Relaxed point defects in BiGaTeO6 (P312)

Each is one defect in a periodic cell, named by the atoms that it adds and removes. Nearby atoms may have rearranged, and its site needn't be the most stable one. Unless it was free, the lattice is the bulk crystal's, which may come from another functional.

Bi in place of one O atom (Bi9Ga8O47Te8, charge +2, atomic moments summing to 0.8 μB), loosely relaxed in r2SCAN:
72
Lattice="0 0 10.0216 5.1629 8.9424 0 -5.1629 8.9424 0" pbc="T T T"
Bi 2.497 4.523 0.004
Bi 0.311 9.007 0.048
Bi -2.821 7.805 0.18
O -0.771 10.539 1.288
O -0.968 1.802 1.433
O 1.533 6.284 1.427
O 2.075 9.086 1.398
O -3.466 11.841 1.385
O 1.74 11.819 1.425
O -0.672 13.5 1.361
O -0.626 4.578 1.507
O -0.907 16.275 1.464
O -3.497 6.123 1.592
O -1.042 7.328 1.771
Te -2.569 10.319 2.365
Ga -0.008 11.936 2.395
Ga 0.12 3.053 2.534
Te -0.053 14.906 2.516
Te 0.055 5.99 2.612
Ga 2.588 7.509 2.565
Te 2.642 10.539 2.564
Ga -2.511 7.251 3.174
O -1.626 11.595 3.439
O -4.175 10.594 3.538
O -1.559 2.838 3.633
O 0.824 4.547 3.6
O 3.518 6.104 3.567
O 3.274 9.045 3.582
O 1.043 10.675 3.563
O 0.594 13.448 3.56
O 0.944 7.345 3.655
O 0.852 16.212 3.666
O -1.971 8.905 3.801
O -1.471 5.905 3.851
Bi 0.001 0.121 4.984
Bi -0.015 9.059 4.985
Bi -2.497 13.301 4.977
Bi 2.503 13.254 5.065
O -0.836 7.284 6.316
O 1.591 15.056 6.327
O 1.575 2.813 6.424
O -0.778 4.467 6.438
O 1.609 5.945 6.375
O 1.89 8.913 6.399
O -3.245 9.035 6.369
O 4.091 10.584 6.439
O -1.044 10.681 6.448
O -0.616 13.446 6.439
O -0.893 16.225 6.417
O 1.562 11.665 6.479
Ga -2.527 7.468 7.183
Te -0.004 5.927 7.441
Ga 2.58 7.329 7.4
Ga -0.062 2.965 7.503
Te 2.499 10.359 7.47
Te -2.633 10.485 7.493
Te 0.034 14.906 7.473
Ga -0.067 11.96 7.597
O -1.645 6.173 8.458
O 0.964 7.171 8.499
O -4.182 7.335 8.478
O -1.868 9.006 8.485
O 0.918 1.59 8.558
O 0.53 4.471 8.602
O 3.068 8.901 8.579
O 0.943 10.571 8.631
O 3.466 11.594 8.64
O -1.75 11.796 8.613
O 0.758 13.477 8.583
O -1.53 15.053 8.56
Bi -2.463 4.305 9.982
Bi 4.76 9.154 10.016

Bi in place of one O atom (Bi9Ga8O47Te8, charge +4, atomic moments summing to 0.8 μB), loosely relaxed in r2SCAN:
72
Lattice="0 0 10.0216 5.1629 8.9424 0 -5.1629 8.9424 0" pbc="T T T"
Bi 0.339 9.079 0.014
Bi 2.637 13.131 0.011
Bi -2.684 7.687 0.075
O 1.57 6.205 1.38
O 2.088 9.033 1.364
O -0.909 10.54 1.379
O 4.125 10.722 1.402
O -3.499 11.743 1.373
O 1.646 11.715 1.425
O -0.64 13.484 1.378
O -0.862 16.275 1.434
O -0.66 4.532 1.473
O -3.456 6.111 1.549
O -1.03 7.283 1.601
Ga 0.056 3.011 2.52
Te 0.071 5.943 2.542
Ga 2.604 7.462 2.511
Te -2.56 10.425 2.475
Ga -0.02 11.954 2.477
Te -0.022 14.912 2.501
Te 2.6 10.479 2.577
Ga -2.499 7.247 3.066
O -4.208 10.533 3.525
O -1.651 11.693 3.537
O -1.608 2.804 3.617
O 0.797 4.499 3.558
O 0.936 7.319 3.565
O -1.933 8.934 3.64
O 3.235 8.998 3.584
O 0.99 10.613 3.58
O 0.654 13.464 3.558
O -1.607 15.059 3.554
O 0.889 16.221 3.629
O -1.435 5.956 3.79
Bi 0.038 9 5.005
Bi 5.107 8.998 5.006
Bi -2.54 13.408 5.017
Bi 2.535 13.303 5.056
O -3.246 9.068 6.305
O 1.562 15.058 6.35
O 1.607 2.861 6.438
O 1.562 6.021 6.45
O -0.875 7.248 6.379
O 1.902 8.944 6.432
O -1.003 10.647 6.417
O 4.135 10.611 6.436
O -0.645 13.463 6.443
O 1.603 11.714 6.458
O -0.918 16.234 6.462
O -0.836 4.519 6.588
Ga -2.585 7.5 7.135
Ga -0.012 2.998 7.536
Te -0.02 5.971 7.543
Ga 2.568 7.36 7.459
Te 2.544 10.415 7.454
Te -2.605 10.488 7.458
Ga -0.052 11.965 7.544
Te 0.012 14.902 7.503
O -1.846 8.973 8.428
O -4.204 7.361 8.501
O -1.716 6.276 8.648
O 0.931 7.262 8.576
O 3.095 8.943 8.616
O -4.199 10.531 8.55
O 1.001 10.633 8.618
O -1.7 11.752 8.596
O 0.733 13.478 8.587
O -1.558 15.06 8.601
O 0.557 4.524 8.67
O 3.54 11.558 8.679
Bi 2.568 4.494 10.011
Bi 4.747 9.181 9.971

Bi in place of one Ga atom (Bi9Ga7O48Te8, charge +2), loosely relaxed in r2SCAN:
72
Lattice="0 0 10.0216 5.1629 8.9424 0 -5.1629 8.9424 0" pbc="T T T"
O -0.673 4.612 1.375
O 1.587 6.113 1.444
O -0.94 7.326 1.411
O 1.875 8.931 1.407
O -3.239 8.98 1.44
O 4.08 10.526 1.375
O -0.931 10.573 1.407
O -3.409 11.698 1.385
O -0.66 13.454 1.416
O 1.583 15.057 1.414
O -0.92 16.204 1.421
O 1.655 11.735 1.451
Bi -0.003 2.98 2.505
Te 0.001 6.095 2.503
Ga -2.611 7.434 2.501
Ga 2.61 7.433 2.503
Te -2.461 10.361 2.504
Te 2.461 10.361 2.505
Ga -0.003 11.955 2.507
Te 0.001 14.9 2.504
O 0.669 4.612 3.633
O -1.592 6.108 3.557
O 0.946 7.317 3.602
O -1.878 8.93 3.601
O 3.242 8.979 3.563
O -4.093 10.511 3.625
O 0.926 10.561 3.598
O -1.656 11.724 3.568
O 3.411 11.685 3.633
O 0.659 13.453 3.594
O -1.587 15.049 3.588
O 0.926 16.195 3.592
Bi -0.001 8.941 5.078
Bi -2.5 13.439 5.088
Bi 2.52 13.472 5.086
Bi -0.017 17.799 5.085
O -0.678 4.502 6.437
O 1.602 6.101 6.439
O -3.26 8.974 6.436
O 1.929 8.986 6.438
O -1.003 10.589 6.439
O 4.185 10.575 6.435
O -3.499 11.759 6.446
O 1.664 11.761 6.447
O -0.648 13.448 6.437
O 1.582 15.071 6.436
O -0.932 16.198 6.446
O -0.919 7.259 6.451
Ga -0.001 2.98 7.515
Te 0.001 5.94 7.517
Ga -2.564 7.462 7.515
Ga 2.56 7.463 7.516
Te -2.596 10.44 7.515
Te 2.599 10.441 7.513
Ga -0.001 11.899 7.515
Te 0.001 14.902 7.516
O 0.679 4.499 8.595
O -1.611 6.089 8.583
O 0.925 7.246 8.594
O -1.929 8.985 8.589
O 3.262 8.973 8.59
O -4.191 10.562 8.583
O 0.998 10.577 8.58
O -1.657 11.745 8.594
O 3.506 11.746 8.594
O 0.646 13.447 8.593
O -1.589 15.06 8.586
O 0.935 16.189 8.595
Bi 2.498 13.435 9.944
Bi -2.518 13.465 9.945
Bi 0.019 17.799 9.942
Bi -0.003 8.942 9.951

Bi in place of one Te atom (Bi9Ga8O48Te7, charge -3), loosely relaxed in r2SCAN:
72
Lattice="0 0 10.0216 5.1629 8.9424 0 -5.1629 8.9424 0" pbc="T T T"
Bi 2.484 4.424 0.044
Bi -5.071 8.877 0.045
Bi 0.008 9.05 0.047
O 1.416 2.995 1.247
O -3.289 8.665 1.233
O -0.7 10.702 1.23
O -0.756 4.552 1.432
O 1.586 6.115 1.427
O 1.926 8.977 1.423
O 1.741 11.797 1.437
O 1.601 14.95 1.432
O -0.922 16.204 1.432
O -0.901 7.278 1.466
O 4.166 10.566 1.452
O -0.677 13.463 1.454
Ga -0.039 3.003 2.504
Te -0.007 5.956 2.507
Ga -2.583 7.406 2.506
Ga 2.582 7.449 2.505
Bi -2.58 10.429 2.5
Te 2.584 10.438 2.502
Ga 0.038 11.941 2.502
Te 0.009 14.895 2.504
O 0.992 10.551 3.543
O 0.675 4.522 3.556
O -1.605 6.005 3.572
O 0.93 7.255 3.586
O 3.244 8.978 3.58
O 3.425 11.788 3.577
O 0.757 13.488 3.577
O -1.591 15.047 3.576
O 0.906 16.204 3.554
O 0.698 1.747 3.76
O -1.88 8.667 3.776
O -1.408 11.919 3.772
Bi -0.005 0.106 4.963
Bi -0.096 8.881 4.959
Bi -2.481 13.357 4.96
Bi 2.581 13.41 5.009
O -0.654 4.511 6.447
O 1.58 6.131 6.433
O -0.938 7.259 6.435
O 1.945 8.976 6.429
O -0.992 10.569 6.448
O 4.17 10.607 6.422
O -0.641 13.439 6.423
O 1.584 15.06 6.446
O -0.932 16.189 6.438
O -3.258 8.985 6.45
O -3.492 11.746 6.455
O 1.659 11.731 6.454
Ga 0.002 2.976 7.515
Te 0.025 5.97 7.515
Ga 2.582 7.449 7.513
Ga -2.581 7.455 7.516
Te -2.58 10.43 7.516
Te 2.583 10.403 7.512
Ga -0.005 11.919 7.514
Te -0.019 14.913 7.514
O 0.643 4.493 8.605
O -1.586 6.107 8.575
O 0.942 7.234 8.599
O -1.903 8.985 8.581
O 3.22 8.975 8.594
O -4.177 10.558 8.575
O 0.986 10.593 8.593
O -1.668 11.74 8.581
O 3.509 11.718 8.583
O 0.656 13.451 8.581
O -1.58 15.068 8.59
O 0.948 16.187 8.607
Bi -2.58 4.469 10.02

Bi in place of one Te atom (Bi9Ga8O48Te7, charge -1), loosely relaxed in r2SCAN:
72
Lattice="0 0 10.0216 5.1629 8.9424 0 -5.1629 8.9424 0" pbc="T T T"
Bi 2.549 4.452 0.017
Bi -5.129 8.921 0.019
Bi -0.001 8.977 0.021
O 1.544 2.898 1.347
O -3.269 8.824 1.337
O -0.846 10.637 1.336
O -0.702 4.526 1.427
O 1.592 6.11 1.427
O -0.91 7.27 1.441
O 1.916 8.977 1.426
O 4.167 10.573 1.43
O 1.696 11.764 1.433
O -0.67 13.459 1.432
O 1.594 15.009 1.428
O -0.92 16.214 1.433
Ga -0.031 2.994 2.503
Te -0.002 5.958 2.505
Ga -2.581 7.415 2.505
Ga 2.581 7.45 2.504
Bi -2.58 10.429 2.503
Te 2.585 10.432 2.503
Ga 0.029 11.939 2.502
Te 0.003 14.899 2.503
O 0.671 4.514 3.574
O -1.598 6.057 3.577
O 0.928 7.259 3.584
O 3.247 8.976 3.58
O 0.992 10.564 3.565
O 3.472 11.755 3.583
O 0.705 13.467 3.58
O -1.596 15.043 3.575
O 0.916 16.201 3.576
O 0.841 1.678 3.658
O -1.889 8.825 3.669
O -1.535 11.828 3.669
Bi -0.003 0.033 4.99
Bi -0.032 8.921 4.987
Bi -2.547 13.391 4.988
Bi 2.581 13.409 5.012
O -0.662 4.508 6.439
O 1.588 6.117 6.435
O -0.926 7.268 6.439
O -3.253 8.98 6.44
O 1.927 8.978 6.435
O -0.99 10.575 6.44
O 4.172 10.59 6.428
O -3.498 11.746 6.447
O 1.66 11.738 6.45
O -0.657 13.445 6.43
O 1.589 15.054 6.44
O -0.924 16.205 6.444
Ga -0.001 2.978 7.514
Te 0.01 5.962 7.514
Ga 2.581 7.45 7.515
Ga -2.582 7.451 7.514
Te -2.582 10.43 7.514
Te 2.584 10.421 7.515
Ga -0.003 11.92 7.515
Te -0.005 14.905 7.515
O 0.658 4.5 8.599
O -1.593 6.102 8.58
O 0.932 7.25 8.596
O -1.91 8.98 8.586
O 3.239 8.976 8.593
O -4.179 10.565 8.58
O 0.985 10.577 8.591
O -1.661 11.736 8.588
O 3.508 11.729 8.591
O 0.663 13.448 8.589
O -1.591 15.049 8.586
O 0.934 16.198 8.601
Bi -2.58 4.469 10.017

Bi in place of one Te atom (Bi9Ga8O48Te7, charge -2, atomic moments summing to 0.9 μB), loosely relaxed in r2SCAN:
72
Lattice="0 0 10.0216 5.1629 8.9424 0 -5.1629 8.9424 0" pbc="T T T"
Bi 2.516 4.433 0.036
Bi -5.095 8.9 0.037
Bi 0 9.017 0.039
O 1.474 2.951 1.293
O -3.282 8.738 1.282
O -0.766 10.673 1.276
O -0.73 4.54 1.428
O 1.588 6.114 1.427
O 1.923 8.977 1.424
O 4.165 10.57 1.44
O 1.72 11.781 1.433
O -0.672 13.461 1.442
O 1.598 14.979 1.429
O -0.922 16.206 1.433
O -0.906 7.273 1.454
Ga -0.037 3 2.504
Te -0.004 5.957 2.506
Ga -2.583 7.408 2.506
Ga 2.581 7.449 2.505
Bi -2.578 10.429 2.501
Te 2.582 10.435 2.502
Ga 0.036 11.941 2.501
Te 0.007 14.896 2.504
O 0.671 4.519 3.566
O -1.601 6.03 3.575
O 0.928 7.257 3.585
O 3.245 8.977 3.579
O 0.992 10.557 3.554
O 3.448 11.771 3.58
O 0.732 13.477 3.579
O -1.593 15.045 3.575
O 0.91 16.202 3.566
O 0.763 1.716 3.713
O -1.886 8.739 3.73
O -1.464 11.878 3.726
Bi 0 0.073 4.972
Bi -0.069 8.904 4.968
Bi -2.513 13.369 4.969
Bi 2.581 13.408 5.011
O -0.658 4.508 6.443
O 1.584 6.122 6.436
O -0.931 7.264 6.436
O -3.257 8.983 6.448
O 1.935 8.978 6.434
O -0.991 10.571 6.446
O 4.171 10.599 6.424
O -0.649 13.442 6.424
O 1.589 15.058 6.442
O -0.926 16.197 6.442
O -3.495 11.747 6.453
O 1.658 11.735 6.451
Ga 0 2.977 7.515
Te 0.015 5.965 7.514
Ga 2.582 7.449 7.513
Ga -2.581 7.453 7.515
Te -2.581 10.431 7.516
Te 2.583 10.415 7.514
Ga -0.004 11.92 7.515
Te -0.009 14.907 7.514
O 0.65 4.497 8.603
O -1.59 6.105 8.578
O 0.936 7.242 8.595
O -1.905 8.983 8.583
O 3.231 8.977 8.591
O -4.179 10.561 8.577
O 0.985 10.585 8.593
O -1.666 11.74 8.584
O 3.509 11.724 8.587
O 0.66 13.448 8.585
O -1.584 15.057 8.586
O 0.942 16.192 8.605
Bi -2.58 4.47 10.017

Te in place of one O atom (Bi8Ga8O47Te9, charge +2), loosely relaxed in r2SCAN:
72
Lattice="0 0 10.0216 5.1629 8.9424 0 -5.1629 8.9424 0" pbc="T T T"
Bi 2.436 4.515 0
Bi 4.888 9.165 0.025
Bi 0.199 9.04 0.074
Te -2.906 7.429 0.286
O -0.781 10.586 1.291
O 1.438 14.887 1.294
O -0.993 1.832 1.425
O 1.646 2.899 1.406
O 1.425 6.378 1.411
O 4.179 7.369 1.433
O 2 9.139 1.416
O 1.719 11.875 1.403
O -0.832 13.511 1.407
O -0.673 4.642 1.514
O -1.254 7.423 1.906
Te -2.594 10.366 2.429
Ga -0.025 11.986 2.373
Te 2.605 10.592 2.541
Te -0.129 14.943 2.478
Ga 0.086 3.093 2.555
Te -0.009 6.038 2.627
Ga 2.524 7.574 2.556
Ga -2.436 7.427 3.475
O -1.636 11.66 3.454
O 0.592 13.529 3.514
O 0.904 16.287 3.474
O 0.943 1.733 3.62
O -1.592 2.9 3.618
O 0.817 4.607 3.577
O 3.499 6.204 3.593
O 0.865 7.404 3.648
O 3.239 9.106 3.586
O 1.035 10.782 3.574
O -1.524 5.903 3.884
O -1.953 9.048 4.067
Bi -0.016 0.145 4.989
Bi -2.497 13.326 4.982
Bi 0.059 9.143 5.06
Bi 2.488 13.236 5.081
O -0.665 4.434 6.278
O 1.666 5.985 6.327
O -0.814 7.337 6.268
O 1.578 15.111 6.35
O 4.133 10.561 6.427
O 1.972 8.883 6.467
O -3.298 9.014 6.485
O 1.588 11.606 6.508
O -3.495 11.725 6.452
O -0.587 13.416 6.452
O -0.865 16.228 6.494
O -0.999 10.593 6.567
Ga -2.479 7.47 7.244
Te 0.033 5.923 7.338
Ga -0.011 2.97 7.436
Ga 2.609 7.318 7.481
Te 2.556 10.332 7.52
Te 0.046 14.883 7.501
Te -2.615 10.441 7.583
Ga -0.039 11.929 7.635
O -1.619 6.024 8.248
O 0.561 4.471 8.512
O 0.951 7.156 8.468
O 0.928 1.635 8.604
O -4.192 7.3 8.628
O -1.919 8.936 8.612
O 3.527 11.598 8.597
O 0.789 13.451 8.586
O -1.527 14.99 8.586
O 3.18 8.905 8.654
O 0.994 10.547 8.685
O -1.72 11.777 8.674
Bi -2.417 4.311 9.926

Te in place of one O atom (Bi8Ga8O47Te9, charge +4), loosely relaxed in r2SCAN:
72
Lattice="0 0 10.0216 5.1629 8.9424 0 -5.1629 8.9424 0" pbc="T T T"
Bi 2.466 4.453 0.031
Bi 2.738 13.04 0
Te -2.826 7.435 0.133
Bi 0.2 9.119 0.056
O 1.534 14.877 1.103
O -0.88 10.594 1.306
O -0.802 13.519 1.349
O 1.578 2.846 1.428
O 1.502 6.251 1.395
O 4.239 7.403 1.35
O 1.965 9.106 1.42
O 4.057 10.809 1.435
O 1.609 11.797 1.449
O -0.682 4.556 1.549
O -1.24 7.285 1.679
Te -2.654 10.353 2.422
Ga -0.11 11.984 2.399
Te -0.068 14.967 2.368
Ga 2.555 7.532 2.49
Ga 0.034 3.047 2.624
Te 0.036 5.963 2.592
Te 2.534 10.549 2.59
O -4.183 7.35 3.318
Ga -2.359 7.433 3.305
O 0.639 13.546 3.419
O 3.584 6.23 3.521
O -1.722 11.682 3.451
O 0.889 1.661 3.638
O 0.811 4.56 3.624
O 0.86 7.391 3.552
O 3.19 9.07 3.594
O 0.937 10.728 3.612
O 3.485 11.819 3.658
O -1.474 5.933 3.853
O -1.842 9.034 3.948
Bi -2.441 13.369 4.941
Bi 5.099 9.032 4.974
Bi 0.098 9.116 5.027
Bi 2.421 13.301 5.055
O 1.648 5.984 6.383
O -3.312 9.127 6.385
O 4.186 10.556 6.393
O -0.489 13.426 6.424
O 1.674 2.93 6.454
O -0.854 4.532 6.517
O -3.521 6.178 6.489
O -0.872 7.261 6.465
O 2.014 8.847 6.471
O -0.981 10.626 6.477
O 1.659 11.609 6.469
O -0.832 16.197 6.549
Ga -2.56 7.61 7.196
Ga -0.015 2.994 7.446
Te 0.087 5.942 7.432
Ga 2.654 7.304 7.527
Te 2.603 10.315 7.481
Te -2.59 10.532 7.51
Ga 0.022 11.926 7.584
Te 0.059 14.855 7.566
O 0.97 7.178 8.549
O -1.954 8.961 8.527
O 0.984 1.711 8.57
O 0.433 4.519 8.643
O 1.05 10.573 8.649
O 3.615 11.46 8.635
O -1.643 11.763 8.635
O 0.823 13.428 8.607
O -1.539 14.932 8.615
O -4.241 7.362 8.703
O 3.203 8.886 8.662
O -1.822 6.344 8.974
Bi 4.834 9.314 9.997

Te in place of one O atom (Bi8Ga8O47Te9, charge +6), loosely relaxed in r2SCAN:
72
Lattice="0 0 10.0216 5.1629 8.9424 0 -5.1629 8.9424 0" pbc="T T T"
Bi 0.232 9.218 0.03
Bi 2.611 13.004 0.028
O -3.458 6.091 1.262
O 1.589 6.12 1.335
O -0.892 16.311 1.332
O -0.694 4.489 1.449
O 1.953 9.009 1.403
O 4.015 10.726 1.427
O -3.593 11.522 1.44
O 1.514 11.633 1.439
O -0.677 13.494 1.389
O -1.102 7.309 1.457
O -1.074 10.637 1.575
Ga 2.588 7.445 2.431
Te -0.015 14.98 2.395
Te 0.073 5.898 2.478
Ga -0.045 2.976 2.566
Te 2.5 10.445 2.606
Ga -0.024 12.038 2.573
Te -2.558 10.635 2.76
Ga -2.429 7.347 2.953
O -4.211 7.384 3.389
O 0.763 4.465 3.536
O 0.928 7.276 3.49
O 0.77 13.582 3.461
O -1.534 15.149 3.53
O -1.959 9.04 3.585
O 3.178 8.981 3.591
O -4.241 10.529 3.647
O 3.464 11.743 3.625
O -1.443 6.015 3.705
O 0.924 10.631 3.668
O -1.637 11.903 3.756
Bi 5.02 8.925 5.031
Bi 2.589 4.673 5.091
Bi 0.149 8.947 5.075
Bi 2.566 13.355 5.055
O -3.297 9.138 6.282
O -0.945 1.669 6.392
O 1.684 11.727 6.443
O 1.502 15.077 6.388
O 1.524 6.166 6.548
O -0.939 7.241 6.475
O 1.961 8.951 6.453
O -0.933 10.52 6.455
O -3.438 11.901 6.468
O -0.66 13.418 6.455
O -0.937 16.2 6.581
O -0.829 4.584 6.658
Ga -2.677 7.561 7.056
Ga 0.057 3.057 7.508
Te 2.64 10.43 7.452
Te -2.572 10.5 7.462
Ga 0.016 11.908 7.507
Te -0.023 6.032 7.636
Ga 2.568 7.398 7.625
Te -0.022 14.835 7.56
O -1.965 8.846 8.459
O -4.145 10.62 8.543
O -4.181 7.33 8.613
O 3.194 8.962 8.626
O 1.112 10.662 8.622
O -1.577 11.639 8.634
O 0.732 13.436 8.597
O 0.588 4.59 8.716
O 0.855 7.377 8.684
O 3.654 11.548 8.653
O -1.599 14.972 8.674
O -1.804 6.243 8.885
Te -2.718 7.519 10.014
Bi 4.835 9.291 9.982
Bi -2.574 13.358 10.013

Te in place of one O atom (Bi8Ga8O47Te9, charge -2), loosely relaxed in r2SCAN:
72
Lattice="0 0 10.0216 5.1629 8.9424 0 -5.1629 8.9424 0" pbc="T T T"
Bi 2.556 4.54 0.023
Bi 4.587 8.883 0.009
Bi 0.03 9.012 0.005
Te -3.018 8.693 0.5
O -0.91 1.639 1.438
O 2.077 8.995 1.395
O -0.749 10.619 1.407
O 1.738 3.039 1.533
O -0.609 4.52 1.519
O 1.674 6.118 1.508
O -0.795 7.242 1.549
O 1.769 11.774 1.456
O -0.692 13.427 1.509
O -0.908 16.152 1.513
O 1.633 14.804 1.618
Te -2.544 10.462 2.516
Te 2.659 10.455 2.54
Ga 0.087 11.901 2.515
Ga 0.075 3.026 2.556
Te 0.082 5.944 2.586
Ga 2.606 7.451 2.601
Te -0.006 14.831 2.601
Ga -2.534 7.332 2.667
O -1.572 2.769 3.594
O 3.309 8.974 3.583
O 1.069 10.548 3.583
O -4.143 10.668 3.635
O -1.545 11.636 3.615
O 0.913 16.166 3.63
O 0.724 4.544 3.708
O -1.518 6.077 3.681
O 0.968 7.308 3.656
O -1.963 8.882 3.677
O 0.592 13.39 3.714
O -1.597 15.034 3.654
Bi -0.117 8.972 4.996
Bi 5.13 8.951 5.038
Bi -2.583 4.548 5.078
Bi -2.51 13.326 5.056
O -3.418 6.137 6.329
O -0.851 7.185 6.335
O 4.087 7.388 6.315
O 1.787 9.035 6.311
O -1.108 10.825 6.298
O 1.553 2.806 6.393
O 1.595 5.997 6.391
O -3.264 8.962 6.384
O 4.049 10.599 6.376
O 1.535 11.84 6.434
O -0.699 4.448 6.451
O -0.73 13.543 6.565
Ga -2.501 7.441 7.425
Ga 2.48 7.463 7.367
Te -2.628 10.452 7.425
Te 2.43 10.482 7.4
Ga -0.072 2.924 7.523
Te 0.014 5.9 7.49
Ga -0.112 12.001 7.584
Te -0.04 15.024 7.602
O -1.577 9.044 8.191
O -1.566 6.074 8.531
O 0.885 7.246 8.5
O 2.961 9.012 8.455
O -4.271 10.474 8.458
O 0.864 10.596 8.522
O 0.646 4.45 8.596
O 3.406 6.258 8.635
O -1.79 11.729 8.594
O 3.412 11.678 8.571
O 0.611 13.354 8.776
O -3.737 7.491 8.974
Bi 2.504 13.409 9.976

Te in place of one O atom (Bi8Ga8O47Te9, charge +3, atomic moments summing to 0.8 μB), loosely relaxed in r2SCAN:
72
Lattice="0 0 10.0216 5.1629 8.9424 0 -5.1629 8.9424 0" pbc="T T T"
Bi 2.448 4.492 0
Bi 4.836 9.24 0.011
Bi 0.218 9.04 0.058
Te -2.886 7.541 0.241
O 1.489 14.953 1.182
O -0.832 10.574 1.323
O -1.042 1.846 1.418
O 1.627 2.859 1.399
O 1.452 6.332 1.414
O 4.198 7.387 1.398
O 1.992 9.122 1.416
O 1.675 11.839 1.407
O -0.793 13.518 1.368
O -0.67 4.604 1.532
O -1.236 7.352 1.831
Te -2.596 10.361 2.421
Ga -0.056 11.993 2.395
Te -0.097 14.96 2.423
Ga 2.537 7.551 2.541
Ga 0.074 3.064 2.573
Te 0.013 6 2.626
Te 2.575 10.576 2.563
O -4.222 7.349 3.413
Ga -2.403 7.418 3.418
O -1.678 11.69 3.452
O 0.643 13.552 3.454
O 0.929 1.671 3.6
O -1.613 2.882 3.629
O 0.814 4.569 3.6
O 3.545 6.21 3.559
O 0.874 7.379 3.637
O 3.217 9.091 3.59
O 0.997 10.767 3.586
O -1.5 5.913 3.889
O -1.899 9.051 3.974
Bi -0.038 0.115 4.989
Bi -2.496 13.359 4.99
Bi 0.081 9.115 5.065
Bi 2.475 13.256 5.081
O -0.829 7.332 6.336
O -0.759 4.484 6.396
O 1.625 5.978 6.396
O -3.293 9.042 6.442
O 4.144 10.565 6.416
O -3.508 11.774 6.439
O -0.561 13.415 6.446
O 1.595 15.111 6.381
O 1.984 8.861 6.47
O -1.003 10.599 6.534
O 1.599 11.597 6.489
O -0.855 16.217 6.524
Ga -2.507 7.505 7.242
Ga -0.021 2.991 7.444
Te 0.004 5.951 7.432
Ga 2.614 7.296 7.502
Te 2.565 10.326 7.498
Te -2.621 10.474 7.547
Te 0.057 14.863 7.52
Ga -0.029 11.918 7.613
O -1.645 6.142 8.427
O 0.965 7.182 8.533
O 0.928 1.656 8.577
O 0.522 4.483 8.575
O -4.141 7.307 8.645
O -1.941 8.97 8.6
O 3.538 11.549 8.62
O -1.712 11.783 8.649
O 0.807 13.431 8.587
O -1.512 14.977 8.609
O 3.183 8.9 8.656
O 1.003 10.54 8.666
Bi -2.431 4.227 9.965

Te in place of one O atom (Bi8Ga8O47Te9, charge +1, atomic moments summing to 0.9 μB), loosely relaxed in r2SCAN:
72
Lattice="0 0 10.0216 5.1629 8.9424 0 -5.1629 8.9424 0" pbc="T T T"
Bi 2.453 4.536 0.01
Bi 0.187 9.053 0.077
Te -2.851 7.431 0.39
O -0.763 10.605 1.285
O 1.451 14.866 1.342
O -0.956 1.762 1.436
O -0.614 4.523 1.393
O 1.582 6.316 1.408
O 4.212 7.372 1.442
O 2.004 9.134 1.422
O -3.472 11.828 1.422
O 1.75 11.873 1.403
O -0.823 13.509 1.418
O -1.573 7.7 1.876
Ga -0.001 11.985 2.374
Ga 0.099 3.065 2.527
Te -2.576 10.37 2.46
Te 2.63 10.582 2.534
Te -0.123 14.939 2.498
Te 0.036 6.01 2.578
Ga 2.553 7.578 2.565
O -1.603 11.656 3.473
O 0.593 13.518 3.53
O 0.863 16.309 3.494
O 0.961 1.742 3.633
O -1.573 2.902 3.593
O 0.811 4.585 3.564
O 3.509 6.196 3.608
Ga -2.466 7.445 3.567
O 0.916 7.45 3.64
O 3.267 9.108 3.594
O 1.057 10.777 3.567
O -1.619 5.887 3.902
O -1.979 9.075 4.153
Bi -0.016 0.149 5.009
Bi -2.503 13.312 4.991
Bi 0.074 9.129 5.056
Bi 2.48 13.258 5.067
O -0.671 4.43 6.275
O 1.64 5.988 6.299
O -0.84 7.345 6.281
O 1.569 15.115 6.297
O 4.128 10.558 6.444
O -0.6 13.413 6.419
O -0.911 16.207 6.427
O 1.965 8.886 6.467
O -3.307 9.021 6.516
O 1.576 11.585 6.53
O -3.496 11.722 6.457
O -0.996 10.601 6.565
Te 0.013 5.923 7.325
Ga -2.523 7.461 7.29
Ga -0.01 2.971 7.443
Ga 2.592 7.312 7.457
Te 2.55 10.328 7.538
Te 0.032 14.896 7.464
Te -2.6 10.446 7.595
Ga -0.039 11.94 7.629
O -1.633 6.016 8.255
O 0.56 4.481 8.499
O 0.936 7.152 8.451
O -1.552 14.983 8.549
O 0.926 16.239 8.53
O 0.939 1.648 8.616
O 3.164 8.885 8.641
O -1.891 8.959 8.625
O 3.529 11.592 8.612
O 0.766 13.463 8.551
O 0.989 10.543 8.71
O -1.706 11.779 8.674
Bi -2.39 4.318 9.926
Bi 4.901 9.121 10.003
